Relaxed structures: Cmcm Gd3NbO7(010) on Fm-3m RbCl(100)

2 cells of Gd3NbO7(010) on 5 of RbCl(100), with [101] along [01-3]; the film is strained by −1.4% and −2.5% in the plane and +1.4% along its normal. The learned potential PET-MAD placed the film on the substrate, for up to three pairs of terminations. DFT then relaxed up to 6 Å on each side of the interface, with the rest of the substrate held and the rest of the film rigid, and the same atoms of each slab alone.

The strained slab of Cmcm Gd3NbO7(010) alone (48 Gd, 16 Nb and 112 O atoms), relaxed in r2SCAN+rVV10:
176
Lattice="4.634 9.268 0 -9.268 4.634 0 0 0 38.4" pbc="T T F"
O -4.126 7.208 7.516
O 2.828 9.526 7.516
Gd -2.313 1.786 8.857
Gd -3.622 5.69 8.866
Gd 3.331 8.007 8.866
Gd -4.631 8.737 8.857
O -2.968 3.737 9.705
O -5.285 10.688 9.705
O -0.403 2.389 9.968
O -5.54 5.092 9.967
O -1.727 6.363 9.964
O 1.412 7.408 9.968
O -6.524 8.073 9.966
O -2.72 9.34 9.966
O 0.427 10.389 9.964
O -4.043 13.314 9.965
O -4.127 7.216 10.481
O 2.824 9.533 10.481
Nb -0.017 0.857 11.124
Nb -5.918 6.616 11.125
Nb -2.334 7.809 11.123
Nb 1.033 8.933 11.124
Gd -4.604 3.18 11.231
Gd -1.326 4.28 11.231
Gd 2.346 5.496 11.229
Gd -3.643 11.229 11.232
O -7.603 6.059 11.935
O -0.653 8.376 11.935
O 0.506 4.901 12.393
O -1.811 11.852 12.393
O -0.754 2.107 12.543
O -5.184 5.384 12.546
O -2.173 6.386 12.545
O 1.766 7.705 12.547
O -6.087 8.055 12.543
O -3.072 9.062 12.541
O 0.862 10.375 12.542
O -4.49 13.336 12.545
O -2.969 3.743 12.589
O -5.288 10.693 12.589
Gd 1.12 3.03 13.652
Gd -7.058 4.454 13.651
Gd -0.107 6.771 13.651
Gd -1.197 9.982 13.652
Gd -2.426 2.096 14.059
Gd -3.512 5.387 14.062
Gd 3.439 7.704 14.062
Gd -4.743 9.048 14.059
O -7.604 6.059 15.083
O -0.653 8.376 15.083
O -0.545 3.007 15.235
O -5.392 4.48 15.234
O -1.438 5.762 15.215
O 1.559 6.797 15.234
O -4.128 7.219 15.155
O -6.822 8.674 15.218
O 2.823 9.536 15.155
O -2.862 9.958 15.235
O 0.129 10.992 15.218
O -3.755 12.713 15.215
O -2.966 3.742 15.788
O -5.283 10.693 15.788
Gd -0.074 0.848 16.537
Nb -4.703 3.167 16.535
Nb -1.227 4.325 16.535
Nb 2.248 5.484 16.535
Gd -5.867 6.639 16.535
Gd -2.391 7.799 16.537
Gd 1.084 8.956 16.535
Nb -3.544 11.276 16.535
O 0.509 4.898 17.285
O -1.808 11.849 17.285
O -1.918 5.64 17.836
O -6.336 8.805 17.839
O 0.615 11.122 17.839
O -4.235 12.591 17.836
O -1.029 2.885 17.857
O -4.916 4.605 17.856
O -7.604 6.06 17.918
O 2.035 6.922 17.856
O -0.653 8.377 17.918
O -3.346 9.835 17.857
O -4.13 7.218 17.989
O 2.821 9.535 17.989
Gd 1.052 3.293 19.012
Gd -6.988 4.193 19.013
Gd -0.037 6.51 19.013
Gd -1.265 10.244 19.012
Gd -2.352 1.878 19.402
Gd -3.585 5.61 19.402
Gd 3.366 7.927 19.402
Gd -4.669 8.829 19.402
O 0.506 4.901 20.426
O -1.811 11.852 20.426
O -2.97 3.744 20.498
O -5.287 10.695 20.498
O -0.28 2.287 20.558
O -5.664 5.199 20.561
O -1.704 6.483 20.578
O 1.287 7.516 20.561
O -6.551 7.955 20.577
O -2.597 9.238 20.558
O 0.4 10.272 20.577
O -4.021 13.434 20.578
O -4.125 7.217 21.131
O 2.826 9.534 21.131
Nb -0.068 0.85 21.878
Gd -4.708 3.163 21.878
Gd -1.233 4.324 21.88
Gd 2.243 5.48 21.878
Nb -5.861 6.642 21.878
Nb -2.385 7.801 21.878
Nb 1.09 8.959 21.878
Gd -3.55 11.274 21.88
O -7.6 6.057 22.628
O -0.649 8.374 22.628
O -0.759 2.164 23.179
O -5.178 5.33 23.182
O -2.188 6.36 23.2
O 1.773 7.647 23.182
O -6.075 8.081 23.199
O -3.076 9.115 23.179
O 0.876 10.398 23.199
O -4.505 13.311 23.2
O -2.971 3.743 23.332
O 0.506 4.902 23.261
O -5.288 10.694 23.332
O -1.811 11.853 23.261
Gd 1.116 3.082 24.351
Gd -7.049 4.404 24.354
Gd -0.098 6.721 24.354
Gd -1.201 10.033 24.351
Gd -2.425 2.139 24.724
Gd -3.511 5.35 24.725
Gd 3.44 7.667 24.725
Gd -4.742 9.09 24.724
O -0.555 3.04 25.825
O -5.382 4.457 25.829
O -1.462 5.75 25.826
O -7.603 6.061 25.759
O 1.569 6.774 25.829
O -0.652 8.378 25.759
O -6.797 8.695 25.821
O -2.872 9.991 25.825
O 0.154 11.012 25.821
O -3.779 12.701 25.826
O -4.127 7.219 25.994
O 2.824 9.536 25.994
O -2.966 3.743 26.394
O -5.283 10.694 26.394
Gd 0.028 0.883 27.102
Gd -5.961 6.587 27.101
Gd -2.289 7.834 27.102
Gd 0.99 8.904 27.101
Nb -4.628 3.181 27.246
Nb -1.301 4.301 27.246
Nb 2.323 5.498 27.246
Nb -3.618 11.252 27.246
O 0.51 4.896 27.829
O -1.807 11.847 27.829
O -0.895 2.772 28.393
O -5.038 4.707 28.395
O -1.889 5.759 28.398
O 1.913 7.025 28.395
O -6.359 8.674 28.391
O -3.212 9.723 28.393
O 0.592 10.991 28.391
O -4.206 12.71 28.398
O -7.6 6.055 28.639
O -0.649 8.372 28.639
Gd 1.013 3.376 29.425
Gd -6.946 4.098 29.429
Gd 0.005 6.415 29.429
Gd -1.304 10.327 29.425
O 0.507 4.893 30.734
O -1.81 11.844 30.734
